Relaxed surfaces of BaAlGeN3 (Cc)

Miller indices refer to the conventional cell with roughly a = 10.3 Å, b = 6.0 Å, c = 5.4 Å, beta = 90.1°. A slab's termination, or an adsorbate's site, needn't be the most stable one. Unless it was free, the lattice is the bulk crystal's, which may come from another functional.

A (010) slab (8 Al, 8 Ba, 8 Ge and 24 N atoms), relaxed in r2SCAN:
48
Lattice="5.3594 0 0 0.0046 10.1476 0 0 0 26.4151" pbc="T T F"
N 1.82 2.503 7.917
N 1.875 7.675 7.924
Ba 0.23 5.052 8.072
N 0.076 0.005 8.321
Ge 0.327 1.754 8.404
Al 0.338 8.394 8.398
Ba 2.883 10.146 8.842
N 2.766 5.075 9.18
Al 2.754 3.276 9.334
Ge 2.736 6.853 9.294
N 4.53 2.626 9.488
N 4.524 7.503 9.485
N 1.866 2.653 10.921
N 1.841 7.517 10.896
Al 0.09 3.281 11.064
Ge 0.072 6.867 11.081
N 0.036 5.084 11.317
Ba 0.061 0.001 11.369
N 2.72 0.011 12.09
Ba 2.724 5.081 12.111
Ge 2.738 1.816 12.316
Al 2.773 8.325 12.339
N 4.524 2.438 12.51
N 4.565 7.727 12.488
N 1.845 2.438 13.905
N 1.885 7.727 13.928
Ge 0.058 1.816 14.099
Al 0.094 8.325 14.076
N 0.04 0.011 14.325
Ba 0.044 5.081 14.305
Ba 2.741 0.001 15.047
N 2.716 5.084 15.098
Ge 2.752 6.867 15.334
Al 2.77 3.281 15.351
N 4.546 2.653 15.494
N 4.521 7.517 15.519
N 1.851 2.626 16.928
N 1.844 7.503 16.93
Al 0.074 3.276 17.081
Ge 0.056 6.853 17.121
N 0.086 5.075 17.235
Ba 0.203 10.146 17.573
Ge 3.007 1.754 18.011
Al 3.018 8.394 18.018
N 2.756 0.005 18.095
Ba 2.91 5.052 18.343
N 4.499 2.503 18.498
N 4.555 7.675 18.491

A (010) slab (12 Al, 12 Ba, 12 Ge and 36 N atoms), relaxed in r2SCAN with the first 24 atoms held:
72
Lattice="5.3594 0 0 0.0046 10.1476 0 0 0 32.4106" pbc="T T F"
N 1.888 2.417 13.896
N 1.928 7.739 13.918
Ge 0.099 1.807 14.09
Al 0.134 8.333 14.065
N 0.057 0.01 14.347
Ba 0.07 5.074 14.289
Ba 2.747 0 15.124
N 2.739 5.084 15.065
Al 2.811 3.259 15.347
Ge 2.781 6.881 15.323
N 4.605 2.665 15.494
N 4.57 7.491 15.517
N 1.925 2.665 16.916
N 1.89 7.491 16.893
Al 0.131 3.259 17.063
Ge 0.102 6.881 17.088
Ba 0.067 0 17.287
N 0.06 5.084 17.345
N 2.737 0.01 18.063
Ba 2.749 5.074 18.122
Ge 2.779 1.807 18.321
Al 2.813 8.333 18.345
N 4.568 2.417 18.515
N 4.607 7.739 18.492
N 1.857 2.501 7.912
N 1.914 7.675 7.92
Ba 0.271 5.05 8.062
N 0.112 0.004 8.322
Ge 0.364 1.753 8.4
Al 0.376 8.392 8.394
Ba 2.919 10.146 8.844
N 2.799 5.073 9.172
Al 2.792 3.275 9.33
Ge 2.773 6.851 9.29
N 4.569 2.627 9.484
N 4.563 7.499 9.483
N 1.906 2.653 10.917
N 1.881 7.513 10.893
Al 0.13 3.279 11.062
Ge 0.112 6.865 11.08
N 0.07 5.082 11.327
Ba 0.098 -0.001 11.354
N 2.757 0.008 12.062
Ba 2.757 5.079 12.105
Ge 2.776 1.805 12.312
Al 2.812 8.331 12.337
N 4.565 2.432 12.509
N 4.605 7.729 12.486
N 1.886 2.432 19.901
N 1.926 7.729 19.924
Ge 0.096 1.805 20.098
Al 0.133 8.331 20.074
N 0.077 0.008 20.349
Ba 0.077 5.079 20.306
Ba 2.778 -0.001 21.057
N 2.75 5.082 21.084
Al 2.81 3.279 21.349
Ge 2.792 6.865 21.331
N 4.586 2.653 21.494
N 4.56 7.513 21.518
N 1.889 2.627 22.926
N 1.883 7.499 22.927
Al 0.112 3.275 23.081
Ge 0.094 6.851 23.121
N 0.12 5.073 23.239
Ba 0.239 10.146 23.566
Ge 3.044 1.753 24.011
Al 3.056 8.392 24.016
N 2.792 0.004 24.089
Ba 2.951 5.05 24.349
N 4.537 2.501 24.499
N 4.593 7.675 24.491
